Relaxed structures from a DFT study of F on O's site in amorphous InGaZnO4 (cooled at 270 K/ps)

They can include metastable forms and reference structures, such as a clean host or a free molecule. Learned potentials proposed many of the starting structures, and made any amorphous part.

A periodic cell (FGa24In24O95Zn24, charge +1), relaxed in r2SCAN:
168
Lattice="13.0094 0 0 0 13.0094 0 0 0 13.0094" pbc="T T T"
Ga 3.726 0.808 0.017
Zn 0.575 6.566 0.005
O 7.292 2.684 0.061
O 6.812 10.197 0.057
O 8.875 7.958 0.268
Ga 8.196 11.359 0.376
O 3.258 2.552 0.499
O 11.797 3.582 0.528
O 3.303 6.068 0.575
Zn 3.811 8.179 0.603
O 12.758 9.949 0.711
O 8.245 0.087 0.795
In 5.371 5.686 0.808
O 11.629 12.467 0.929
O 7.44 5.457 1.211
Zn 10.67 7.376 1.222
O 5.58 7.673 1.487
In 7.366 8.888 1.633
O 4.119 12.923 1.568
O 8.974 10.397 1.748
In 11.049 10.623 1.819
Ga 10.88 4.168 1.936
O 1.293 12.142 1.898
O 0.871 6.937 1.957
In 7.316 3.429 2.114
O 10.111 5.809 2.137
Zn 0.442 8.832 2.147
O 5.072 4.085 2.209
O 3.58 9.256 2.175
O 9.479 3.017 2.447
Zn 2.606 6.062 2.439
O 1.142 1.922 2.546
In 3.118 2.877 2.495
In 2.971 11.188 2.457
O 11.321 8.618 2.574
Zn 7.968 0.241 2.717
In 12.791 0.262 2.764
O 6.751 1.74 3.089
Zn 8.556 6.083 3.159
O 6.616 11.956 3.202
In 5.186 0.423 3.306
Ga 4.814 8.34 3.311
O 2.019 4.424 3.417
O 12.123 4.389 3.414
O 6.557 8.921 3.547
Zn 0.155 6.161 3.597
O 4.118 6.613 3.634
O 1.263 9.907 3.556
O 11.458 11.59 3.63
Ga 0.414 3.114 3.713
O 7.369 4.811 3.929
Zn 5.425 5.072 3.891
O 11.846 1.724 4.018
Ga 10.032 2.122 3.971
O 9.284 0.47 4.088
O 3.706 1.796 4.235
O 3.787 12.005 4.193
O 9.017 7.721 4.253
Ga 10.832 8.191 4.318
Zn 7.002 10.582 4.388
O 11.748 6.651 4.807
Ga 2.145 8.895 4.826
O 0.664 12.799 4.769
Zn 2.446 0.386 4.896
O 1.469 7.206 4.937
Ga 10.1 12.042 4.857
O 4.009 9.065 4.983
Zn 10.857 4.989 5.163
In 12.938 10.897 5.16
O 8.781 10.839 5.267
O 1.08 2.6 5.413
O 9.795 3.289 5.357
Zn 3.143 6.17 5.396
O 11.828 9.229 5.443
O 4.593 4.555 5.533
Zn 8.074 4.182 5.678
Zn 12.496 0.953 5.841
In 3.124 3.169 5.79
Ga 8.291 7.334 5.925
In 4.016 11.048 6.031
O 1.68 10.129 6.194
O 9.196 5.787 6.321
O 6.527 6.972 6.312
Zn 12.814 7.633 6.337
O 11.252 12.374 6.27
O 6.216 10.363 6.356
O 2.084 4.907 6.612
O 3.073 12.8 6.671
O 11.665 4.522 6.923
Ga 8.049 10.444 6.903
O 6.876 3.551 7.008
O 4.036 6.792 7.111
In 5.215 8.494 7.093
In 0.485 3.686 7.176
Zn 10.458 2.868 7.278
In 5.656 5.214 7.284
O 8.42 8.667 7.253
O 12.305 1.955 7.494
O 11.35 7.61 7.606
O 9.333 1.395 7.803
O 2.772 2.294 7.796
O 3.786 9.942 7.771
O 1.175 7.824 7.875
Zn 10.2 12.711 7.903
Ga 1.76 9.566 8.029
In 10.542 5.817 8.111
Ga 2.739 0.477 8.298
In 2.419 6.245 8.318
O 8.7 11.465 8.257
O 12.992 10.316 8.431
In 7.767 2.458 8.523
F 6.132 1.092 8.803
O 9.399 4.043 8.766
O 4.27 4.672 8.922
Zn 11.809 8.824 8.9
In 7.737 7.797 9.026
O 1.296 4.463 9.068
O 6.903 5.778 9.145
Ga 2.951 3.453 9.206
O 1.094 0.223 9.26
Zn 12.231 1.47 9.336
O 5.686 8.236 9.3
Zn 4.005 10.867 9.523
O 3.902 12.826 9.53
Ga 12.991 11.723 9.559
O 11.354 12.724 9.57
O 9.365 6.72 9.662
O 2.316 9.889 9.835
O 11.871 5.79 9.942
Ga 8.388 4.899 10.058
O 3.152 6.791 10.238
In 8.001 11.449 10.169
In 5.167 6.169 10.322
O 5.83 11.25 10.332
Ga 5.565 0.162 10.374
O 7.255 3.332 10.384
O 12.212 2.966 10.535
Ga 0.082 4.58 10.502
O 7.992 9.332 10.475
O 11.089 8.638 10.737
O 2.617 2.725 10.812
Ga 2.602 8.427 10.926
O 7.501 0.317 10.959
Zn 1.551 1.131 11.066
Ga 10.738 6.648 11.092
In 6.026 9.207 11.346
O 12.712 11.149 11.305
O 5.076 1.339 11.747
Ga 6.039 2.975 11.738
O 9.223 5.375 11.719
Zn 9.481 9.156 11.714
In 11.041 12.566 11.797
O 10.073 1.436 11.939
O 4.995 4.519 11.917
O 6.472 6.965 11.877
O 4.073 8.963 11.921
Zn 12.589 9.12 11.943
O 9.405 11.186 11.886
O 12.826 0.883 12.021
O 1.011 4.973 12.019
O 1.246 8.168 12.083
Ga 11.681 2.391 12.239
O 2.443 12.828 12.181
In 2.88 4.23 12.333
Ga 8.293 1.282 12.396
Ga 8.061 6.352 12.727
O 11.658 6.955 12.681
In 0.67 11.96 13.001

A periodic cell (FGa24In24O95Zn24, charge +1), relaxed in HSE06:
168
Lattice="13.0094 0 0 0 13.0094 0 0 0 13.0094" pbc="T T T"
Ga 3.729 0.816 0.032
O 6.819 10.204 0.036
In 0.661 11.977 0.005
O 7.293 2.671 0.055
O 8.853 7.95 0.266
Ga 8.207 11.362 0.359
O 3.245 2.555 0.516
O 11.77 3.568 0.53
O 3.309 6.056 0.566
Zn 3.846 8.196 0.593
O 12.743 9.952 0.713
O 8.242 0.079 0.802
In 5.355 5.669 0.82
O 11.639 12.463 0.936
O 7.412 5.428 1.175
Zn 10.654 7.366 1.221
O 5.59 7.66 1.47
In 7.354 8.898 1.598
O 4.121 12.929 1.58
O 8.985 10.387 1.713
In 11.049 10.627 1.822
Ga 10.87 4.163 1.94
O 1.29 12.122 1.907
O 0.87 6.935 1.951
In 7.315 3.43 2.105
O 10.093 5.799 2.138
Zn 0.43 8.826 2.142
O 5.057 4.082 2.214
O 3.611 9.286 2.159
Zn 2.611 6.07 2.429
In 3.098 2.882 2.505
O 9.472 3.018 2.462
In 2.983 11.199 2.458
O 1.138 1.912 2.559
O 11.305 8.62 2.571
Zn 7.95 0.251 2.727
In 12.801 0.253 2.776
O 6.728 1.752 3.069
Zn 8.568 6.088 3.195
In 5.175 0.438 3.316
Ga 4.819 8.349 3.301
O 6.6 11.986 3.253
O 2 4.429 3.395
O 12.114 4.374 3.418
O 6.561 8.936 3.504
Zn 0.171 6.141 3.594
O 4.13 6.623 3.622
O 1.271 9.89 3.552
O 11.457 11.585 3.632
Ga 0.404 3.102 3.719
O 7.369 4.807 3.919
Zn 5.42 5.057 3.893
O 11.849 1.713 4.017
Ga 10.037 2.118 3.975
O 9.293 0.468 4.077
O 3.693 1.806 4.239
O 3.778 12.008 4.197
O 9.027 7.717 4.284
Ga 10.841 8.187 4.316
Zn 7.008 10.576 4.387
O 11.763 6.653 4.798
Ga 2.155 8.889 4.826
O 0.657 12.787 4.781
Zn 2.444 0.378 4.916
O 1.49 7.201 4.925
Ga 10.098 12.043 4.861
O 4.013 9.074 4.967
In 12.956 10.875 5.12
Zn 10.871 4.991 5.18
O 8.779 10.847 5.278
O 1.087 2.615 5.416
O 9.801 3.28 5.362
Zn 3.152 6.169 5.394
O 11.832 9.234 5.434
O 4.587 4.551 5.54
Zn 8.081 4.181 5.671
Zn 12.477 0.938 5.85
In 3.127 3.167 5.803
Ga 8.306 7.333 5.955
In 4.025 11.041 6.021
O 1.672 10.116 6.189
O 9.208 5.784 6.323
O 6.542 6.976 6.342
Zn 12.812 7.637 6.338
O 11.222 12.394 6.277
O 6.218 10.35 6.357
O 2.094 4.896 6.623
O 3.086 12.784 6.681
O 11.673 4.534 6.937
Ga 8.045 10.443 6.907
O 6.874 3.572 7.011
O 4.046 6.795 7.107
In 5.222 8.493 7.109
In 0.483 3.696 7.168
Zn 10.454 2.875 7.287
In 5.651 5.222 7.285
O 8.42 8.671 7.272
O 12.309 1.972 7.493
O 11.357 7.604 7.615
O 3.792 9.939 7.749
O 9.322 1.413 7.836
O 2.8 2.289 7.797
O 1.195 7.814 7.856
Zn 10.178 12.721 7.914
Ga 1.755 9.558 8.021
In 10.547 5.82 8.12
Ga 2.752 0.476 8.299
In 2.432 6.244 8.309
O 8.681 11.466 8.264
In 7.756 2.478 8.516
O 12.999 10.309 8.457
F 6.146 1.088 8.818
O 9.39 4.059 8.761
O 4.268 4.678 8.919
Zn 11.787 8.832 8.905
In 7.737 7.798 9.037
O 1.295 4.462 9.06
Ga 2.949 3.459 9.201
O 6.895 5.787 9.154
O 1.104 0.222 9.262
Zn 12.239 1.468 9.331
O 5.7 8.247 9.288
Zn 4.011 10.868 9.5
O 3.907 12.827 9.534
Ga 12.996 11.728 9.565
O 11.364 12.723 9.574
O 9.366 6.727 9.653
O 2.333 9.877 9.813
O 11.858 5.77 9.953
Ga 8.381 4.907 10.051
O 3.169 6.804 10.212
In 7.989 11.45 10.168
In 5.166 6.167 10.323
O 5.831 11.25 10.329
Ga 5.563 0.159 10.386
O 7.251 3.336 10.376
O 12.225 2.959 10.543
Ga 0.087 4.574 10.5
O 7.985 9.341 10.471
O 2.618 2.736 10.807
O 11.084 8.633 10.75
Ga 2.607 8.427 10.915
O 7.49 0.297 10.984
Zn 1.559 1.13 11.073
Ga 10.735 6.641 11.095
In 6.026 9.211 11.33
O 12.723 11.166 11.314
Ga 6.045 2.975 11.736
O 9.201 5.397 11.705
Zn 9.471 9.161 11.708
O 5.072 1.342 11.753
O 6.467 6.981 11.847
In 11.05 12.566 11.797
O 10.074 1.418 11.948
O 4.994 4.514 11.919
O 4.08 8.965 11.903
Zn 12.598 9.133 11.941
O 9.408 11.198 11.87
O 12.821 0.88 12.024
O 1.026 4.971 12.007
O 1.242 8.163 12.054
Ga 11.676 2.384 12.238
O 2.435 12.842 12.212
In 2.882 4.218 12.338
Ga 8.293 1.267 12.405
Ga 8.033 6.354 12.718
O 11.647 6.943 12.683
Zn 0.571 6.567 12.999

A periodic cell (FGa24In24O95Zn24, charge -1), relaxed in r2SCAN:
168
Lattice="13.0094 0 0 0 13.0094 0 0 0 13.0094" pbc="T T T"
Ga 3.68 0.813 0.02
Zn 0.578 6.597 -0.001
In 0.511 12.062 0.002
O 7.267 2.663 0.077
O 6.846 10.12 0.136
O 8.869 7.872 0.336
O 3.226 2.56 0.529
O 11.79 3.438 0.557
O 3.274 6.059 0.575
Zn 3.826 8.174 0.611
Ga 8.229 11.227 0.613
O 12.766 10.012 0.706
O 8.148 0.005 0.798
In 5.35 5.646 0.776
O 11.677 12.622 1.076
O 7.422 5.422 1.221
Zn 10.681 7.354 1.238
O 5.523 7.593 1.529
O 4.151 12.916 1.542
In 7.33 8.695 1.627
In 10.97 10.686 1.74
Ga 10.883 4.126 1.923
O 1.322 12.198 1.874
O 0.861 6.976 1.962
In 7.304 3.441 2.122
O 10.105 5.766 2.128
Zn 0.399 8.879 2.131
O 5.036 4.107 2.239
O 3.601 9.268 2.171
O 8.73 10.367 2.205
Zn 2.6 6.094 2.442
In 2.953 11.193 2.411
In 3.097 2.919 2.524
O 9.462 3.005 2.466
O 11.285 8.659 2.538
O 1.151 1.945 2.591
Zn 7.923 0.3 2.728
In 12.79 0.272 2.783
O 6.704 1.779 3.1
Zn 8.589 6.055 3.198
In 5.141 0.442 3.317
O 12.11 4.391 3.411
O 1.984 4.472 3.432
Ga 4.788 8.357 3.359
O 6.599 12.047 3.357
O 1.252 9.917 3.544
Zn 0.158 6.166 3.592
O 6.547 8.863 3.561
O 11.442 11.54 3.628
Ga 0.397 3.122 3.748
O 4.08 6.628 3.677
O 7.357 4.819 3.95
Zn 5.414 5.11 3.909
Zn 7.466 10.507 3.926
Ga 10.033 2.124 3.991
O 9.282 0.471 4.077
O 11.847 1.746 4.066
O 3.743 12.001 4.167
O 3.684 1.81 4.252
O 9.01 7.718 4.253
Ga 10.821 8.224 4.289
O 11.725 6.667 4.769
Ga 2.121 8.924 4.835
Ga 10.11 12.037 4.836
O 0.648 12.816 4.798
Zn 2.442 0.359 4.905
O 1.442 7.228 4.969
O 3.979 9.074 4.989
Zn 10.84 5.008 5.149
In 12.918 10.9 5.147
O 8.836 10.791 5.256
O 1.084 2.632 5.444
O 9.779 3.306 5.364
Zn 3.122 6.189 5.43
O 11.814 9.226 5.438
O 4.589 4.561 5.552
Zn 8.059 4.189 5.708
In 3.131 3.166 5.825
Zn 12.482 0.964 5.878
Ga 8.259 7.349 5.928
In 4.146 11.059 5.991
O 1.62 10.121 6.195
O 9.183 5.807 6.319
O 6.493 6.962 6.273
Zn 12.812 7.653 6.329
O 11.241 12.394 6.252
O 6.136 10.33 6.458
O 2.092 4.92 6.647
O 3.164 12.801 6.651
Ga 7.947 10.473 6.835
O 11.655 4.555 6.903
O 6.877 3.564 7.05
In 5.219 8.496 7.139
In 0.469 3.722 7.187
O 4.03 6.803 7.15
O 8.373 8.692 7.239
Zn 10.436 2.893 7.297
In 5.654 5.226 7.304
O 12.295 2.002 7.508
O 11.366 7.619 7.613
O 3.745 9.955 7.739
O 9.315 1.422 7.819
O 2.817 2.286 7.809
O 1.177 7.825 7.915
Zn 10.134 12.697 7.855
Ga 1.788 9.572 8.027
In 10.532 5.836 8.105
O 8.554 11.562 8.133
Ga 2.797 0.457 8.281
In 2.416 6.247 8.365
O 0.019 10.292 8.445
In 7.736 2.432 8.58
F 5.997 1.202 8.762
O 9.385 4.064 8.757
O 4.256 4.685 8.948
Zn 11.874 8.792 8.936
O 1.281 4.449 9.092
O 6.898 5.855 9.125
In 7.773 7.886 9.07
O 1.146 0.213 9.208
Ga 2.949 3.447 9.222
O 5.705 8.295 9.341
Zn 12.217 1.491 9.353
O 11.419 12.735 9.389
Zn 4.076 10.849 9.49
Ga 0.013 11.737 9.523
O 3.918 12.799 9.542
O 9.369 6.734 9.662
O 2.364 9.899 9.847
O 11.873 5.778 9.929
Ga 8.369 4.938 10.03
In 8.235 11.583 10.19
In 5.185 6.194 10.348
O 3.17 6.807 10.269
O 5.907 11.284 10.327
Ga 5.578 0.181 10.361
O 7.192 3.426 10.369
Ga 0.049 4.548 10.531
O 12.143 2.964 10.57
O 8.063 9.357 10.563
O 2.574 2.719 10.818
O 11.134 8.591 10.761
O 7.425 0.532 10.862
Ga 2.632 8.456 10.947
Zn 1.526 1.098 11.025
Ga 10.756 6.64 11.094
In 6.067 9.327 11.34
O 12.654 11.157 11.255
In 10.753 12.366 11.512
O 5.012 1.351 11.743
Ga 6.029 2.949 11.733
O 9.23 5.353 11.697
Zn 9.538 9.145 11.793
O 12.738 0.792 11.866
O 4.964 4.494 11.92
O 6.474 6.913 11.922
O 4.124 8.957 11.936
Zn 12.625 9.209 11.932
O 10.017 1.343 11.959
O 0.993 4.981 12.027
O 1.249 8.187 12.076
O 2.373 12.853 12.21
Ga 11.624 2.25 12.255
In 2.851 4.215 12.341
Ga 8.236 1.223 12.413
Ga 8.072 6.288 12.733
O 11.646 6.853 12.709
O 9.904 10.746 12.835

A periodic cell (FGa24In24O95Zn24, charge -1), relaxed in HSE06:
168
Lattice="13.0094 0 0 0 13.0094 0 0 0 13.0094" pbc="T T T"
Ga 3.687 0.811 0.038
In 0.483 12.096 0.013
O 7.287 2.646 0.068
O 6.854 10.13 0.113
O 8.839 7.867 0.343
O 3.213 2.554 0.545
O 11.745 3.424 0.542
O 3.278 6.043 0.562
Zn 3.863 8.19 0.601
Ga 8.238 11.229 0.613
O 12.761 10.03 0.705
In 5.33 5.625 0.787
O 8.135 13.005 0.829
O 11.704 12.641 1.138
O 7.388 5.384 1.174
Zn 10.659 7.346 1.235
O 5.532 7.577 1.51
In 7.307 8.713 1.601
O 4.173 12.91 1.552
In 10.982 10.706 1.742
Ga 10.872 4.121 1.921
O 0.86 6.981 1.948
O 1.334 12.191 1.873
In 7.316 3.44 2.107
O 10.084 5.755 2.127
Zn 0.389 8.881 2.122
O 5.011 4.104 2.244
O 3.625 9.292 2.155
O 8.704 10.37 2.205
Zn 2.603 6.102 2.427
In 2.964 11.202 2.406
In 3.082 2.928 2.533
O 9.46 3.006 2.482
O 11.266 8.668 2.527
O 1.155 1.946 2.609
Zn 7.905 0.308 2.763
In 12.819 0.271 2.806
O 6.679 1.795 3.067
Zn 8.603 6.062 3.235
In 5.13 0.459 3.327
O 12.103 4.38 3.404
O 1.967 4.482 3.411
Ga 4.78 8.366 3.355
O 6.536 8.877 3.524
O 1.252 9.907 3.54
O 6.595 12.1 3.502
Zn 0.167 6.155 3.58
O 11.434 11.522 3.643
O 4.085 6.637 3.667
Ga 0.392 3.12 3.754
O 7.355 4.817 3.933
Zn 5.405 5.093 3.908
Zn 7.466 10.512 3.911
Ga 10.048 2.123 3.997
O 9.299 0.475 4.077
O 11.858 1.744 4.075
O 3.737 12.001 4.166
O 3.675 1.818 4.256
O 9.014 7.719 4.28
Ga 10.825 8.226 4.279
O 11.733 6.672 4.749
Ga 2.12 8.927 4.837
Ga 10.105 12.032 4.84
O 0.645 12.804 4.813
Zn 2.446 0.344 4.924
O 1.454 7.229 4.959
O 3.972 9.089 4.973
In 12.922 10.883 5.117
Zn 10.855 5.014 5.161
O 8.83 10.791 5.259
O 1.096 2.655 5.447
O 9.786 3.303 5.368
Zn 3.123 6.192 5.427
O 11.809 9.227 5.432
O 4.582 4.561 5.557
Zn 8.067 4.194 5.696
In 3.136 3.166 5.835
Zn 12.464 0.95 5.887
Ga 8.272 7.353 5.955
In 4.181 11.058 5.975
O 1.588 10.103 6.194
O 9.194 5.809 6.317
O 6.509 6.971 6.311
Zn 12.812 7.661 6.325
O 11.218 12.406 6.255
O 6.136 10.312 6.47
O 2.104 4.912 6.662
O 3.189 12.783 6.658
Ga 7.945 10.469 6.833
O 11.665 4.571 6.912
O 6.871 3.589 7.041
O 4.036 6.807 7.145
In 0.469 3.737 7.177
In 5.217 8.495 7.162
Zn 10.437 2.901 7.303
In 5.646 5.238 7.303
O 8.377 8.696 7.26
O 12.303 2.022 7.503
O 11.381 7.611 7.625
O 3.741 9.959 7.71
O 9.304 1.441 7.838
O 2.853 2.281 7.807
O 1.2 7.814 7.901
Zn 10.112 12.711 7.855
Ga 1.786 9.564 8.02
In 10.539 5.84 8.112
O 8.533 11.568 8.127
Ga 2.82 0.456 8.279
In 2.428 6.247 8.36
O 0.03 10.283 8.48
In 7.727 2.461 8.555
O 9.378 4.081 8.745
F 6.032 1.188 8.782
O 4.253 4.692 8.943
Zn 11.854 8.801 8.943
O 1.276 4.443 9.086
O 6.888 5.854 9.139
In 7.769 7.877 9.077
O 1.17 0.212 9.21
Ga 2.946 3.454 9.212
Zn 12.243 1.496 9.346
O 5.715 8.3 9.327
O 11.443 12.744 9.359
Zn 4.081 10.85 9.465
Ga 0.027 11.747 9.526
O 3.935 12.8 9.541
O 9.369 6.737 9.648
O 2.384 9.887 9.827
O 11.86 5.758 9.941
Ga 8.365 4.941 10.024
O 3.187 6.818 10.248
In 8.206 11.566 10.172
O 5.911 11.272 10.32
Ga 5.581 0.173 10.382
O 7.201 3.413 10.361
In 5.181 6.184 10.352
Ga 0.047 4.534 10.533
O 12.141 2.954 10.577
O 8.052 9.349 10.559
O 2.588 2.729 10.809
O 11.122 8.588 10.775
O 7.411 0.484 10.911
Ga 2.635 8.455 10.937
Zn 1.558 1.093 11.039
Ga 10.75 6.635 11.095
In 6.065 9.321 11.329
O 12.631 11.187 11.257
In 10.692 12.317 11.409
Ga 6.046 2.941 11.734
O 9.205 5.381 11.683
O 5.012 1.353 11.753
Zn 9.524 9.158 11.797
O 12.775 0.805 11.874
O 4.971 4.481 11.925
O 6.463 6.934 11.894
O 4.127 8.961 11.919
Zn 12.626 9.235 11.928
O 10.029 1.28 11.97
O 1.01 4.973 12.014
O 1.233 8.185 12.037
O 2.38 12.849 12.237
Ga 11.623 2.216 12.256
In 2.856 4.196 12.345
Ga 8.245 1.192 12.433
Ga 8.039 6.295 12.723
O 11.631 6.842 12.711
O 9.912 10.748 12.858
Zn 0.57 6.597 12.986
